Relaxed structures from a DFT study of these cases:
- the reaction Mg* + HCOOH(g) → Mg(HCOO)* + H* (on O) at a top Mg atom (originally bonded to 5 O) on bare MgO(100)
- a top Mg atom (originally bonded to 5 O) carrying 1 HCOO (the surface has 1 H on its O atoms) on bare MgO(100)

They can include metastable forms and reference structures, such as a clean host or a free molecule. Learned potentials proposed many of the starting structures, and made any amorphous part.

A slab (CH2Mg48O50), relaxed in r2SCAN+rVV10 with the first 32 atoms held:
101
Lattice="11.8655 0 0 0 11.8655 0 0 0 25" pbc="T T F"
O 1.464 1.476 6
O 4.431 1.476 6
O 7.397 1.476 6
O 10.364 1.476 6
Mg 2.948 2.96 6.04
Mg 5.915 2.96 6.04
Mg 8.881 2.96 6.04
Mg 11.847 2.96 6.04
O 1.464 4.442 6
O 4.431 4.442 6
O 7.397 4.442 6
O 10.364 4.442 6
Mg 2.948 5.926 6.04
Mg 5.915 5.926 6.04
Mg 8.881 5.926 6.04
Mg 11.847 5.926 6.04
O 1.464 7.408 6
O 4.431 7.408 6
O 7.397 7.408 6
O 10.364 7.408 6
Mg 2.948 8.892 6.04
Mg 5.915 8.892 6.04
Mg 8.881 8.892 6.04
Mg 11.847 8.892 6.04
O 1.464 10.375 6
O 4.431 10.375 6
O 7.397 10.375 6
O 10.364 10.375 6
Mg 2.948 11.859 6.04
Mg 5.915 11.859 6.04
Mg 8.881 11.859 6.04
Mg 11.847 11.859 6.04
Mg 1.468 1.473 8.116
Mg 4.431 1.478 8.123
Mg 7.385 1.482 8.136
Mg 10.373 1.465 8.107
O 2.942 2.953 8.111
O 8.875 2.972 8.132
O 11.843 2.958 8.116
Mg 1.471 4.443 8.111
Mg 4.443 4.444 8.145
Mg 7.376 4.442 8.089
Mg 10.369 4.444 8.12
O 2.943 5.93 8.112
O 8.873 5.912 8.137
O 11.843 5.927 8.117
Mg 1.469 7.412 8.116
Mg 4.433 7.406 8.125
Mg 7.386 7.403 8.138
Mg 10.372 7.419 8.11
O 2.944 8.896 8.113
O 5.915 8.893 8.118
O 8.884 8.891 8.118
O 11.847 8.894 8.116
Mg 1.467 10.375 8.114
Mg 4.428 10.374 8.118
Mg 7.396 10.375 8.115
Mg 10.365 10.375 8.117
O 2.944 11.855 8.114
O 5.914 11.859 8.119
O 8.883 11.861 8.117
O 11.848 11.856 8.115
O 5.928 2.967 8.154
O 5.93 5.916 8.154
O 4.401 1.442 10.229
O 1.46 1.476 10.233
O 7.411 1.48 10.232
O 10.382 1.462 10.231
Mg 8.958 2.887 10.179
Mg 0.001 2.96 10.196
Mg 2.934 2.96 10.189
O 1.459 4.442 10.231
O 4.402 4.436 10.193
O 10.372 4.442 10.243
Mg 0.002 5.926 10.196
Mg 2.941 5.924 10.193
Mg 8.952 6.003 10.193
O 1.461 7.409 10.233
O 4.403 7.442 10.22
O 7.413 7.418 10.233
O 10.383 7.423 10.234
Mg 2.946 8.895 10.198
Mg 5.911 8.904 10.202
Mg 8.878 8.908 10.199
Mg 11.853 8.896 10.198
O 1.463 10.375 10.236
O 4.431 10.375 10.234
O 7.398 10.379 10.233
O 10.364 10.376 10.237
Mg 5.912 11.845 10.201
Mg 8.877 11.848 10.198
Mg 2.944 11.852 10.198
Mg 11.852 11.854 10.197
O 7.529 4.459 10.326
Mg 5.811 2.87 10.358
Mg 5.828 6.015 10.374
H 7.25 4.325 11.252
O 6.088 3.391 12.376
O 5.903 5.625 12.417
C 5.807 4.49 12.935
H 5.468 4.438 13.985

A slab (CH2Mg48O50), relaxed in r2SCAN+rVV10 with the first 32 atoms held:
101
Lattice="11.8655 0 0 0 11.8655 0 0 0 25" pbc="T T F"
O 1.464 1.476 6
O 4.431 1.476 6
O 7.397 1.476 6
O 10.364 1.476 6
Mg 2.948 2.96 6.04
Mg 5.915 2.96 6.04
Mg 8.881 2.96 6.04
Mg 11.847 2.96 6.04
O 1.464 4.442 6
O 4.431 4.442 6
O 7.397 4.442 6
O 10.364 4.442 6
Mg 2.948 5.926 6.04
Mg 5.915 5.926 6.04
Mg 8.881 5.926 6.04
Mg 11.847 5.926 6.04
O 1.464 7.408 6
O 4.431 7.408 6
O 7.397 7.408 6
O 10.364 7.408 6
Mg 2.948 8.892 6.04
Mg 5.915 8.892 6.04
Mg 8.881 8.892 6.04
Mg 11.847 8.892 6.04
O 1.464 10.375 6
O 4.431 10.375 6
O 7.397 10.375 6
O 10.364 10.375 6
Mg 2.948 11.859 6.04
Mg 5.915 11.859 6.04
Mg 8.881 11.859 6.04
Mg 11.847 11.859 6.04
Mg 4.443 1.493 8.038
O 5.889 0.011 8.148
Mg 1.46 1.476 8.124
Mg 7.395 1.489 8.139
Mg 10.36 1.478 8.114
O 2.955 2.926 8.131
O 8.886 2.951 8.111
O 11.852 2.956 8.118
Mg 10.357 4.447 8.118
Mg 1.456 4.456 8.109
Mg 4.452 4.457 8.14
Mg 7.389 4.46 8.133
O 2.935 5.929 8.109
O 5.915 5.925 8.115
O 8.891 5.932 8.109
O 11.845 5.928 8.113
Mg 1.465 7.408 8.117
Mg 4.448 7.389 8.135
Mg 7.385 7.388 8.139
Mg 10.359 7.407 8.115
O 2.946 8.903 8.122
O 5.914 8.902 8.123
O 8.883 8.893 8.117
O 11.847 8.894 8.117
Mg 1.457 10.364 8.117
Mg 4.433 10.365 8.131
Mg 7.408 10.36 8.116
Mg 10.361 10.37 8.12
O 8.878 11.854 8.118
O 11.855 11.857 8.122
O 2.973 0.017 8.156
O 5.895 2.933 8.153
O 1.479 1.477 10.25
O 7.39 1.454 10.231
O 10.368 1.474 10.234
Mg 2.874 3.043 10.181
Mg 8.89 2.966 10.195
Mg 11.828 2.967 10.197
O 4.367 4.42 10.163
O 10.375 4.441 10.232
O 1.437 4.454 10.228
O 7.463 4.452 10.177
Mg 2.956 5.935 10.193
Mg 8.877 5.927 10.2
Mg 11.84 5.93 10.196
O 1.461 7.409 10.233
O 4.419 7.421 10.235
O 7.407 7.419 10.242
O 10.368 7.41 10.234
Mg 2.95 8.868 10.204
Mg 5.919 8.86 10.209
Mg 8.881 8.879 10.204
Mg 11.84 8.882 10.2
O 1.452 10.364 10.243
O 7.41 10.36 10.236
O 10.365 10.376 10.238
Mg 2.882 11.788 10.218
Mg 5.99 11.788 10.204
Mg 8.891 11.857 10.2
Mg 11.83 11.857 10.201
Mg 6.01 3.078 10.34
O 4.432 10.391 10.252
Mg 5.913 5.914 10.441
O 4.393 1.424 10.54
H 4.553 1.656 11.471
O 5.703 3.151 12.366
O 5.82 5.405 12.456
C 5.678 4.271 12.959
H 5.513 4.229 14.052
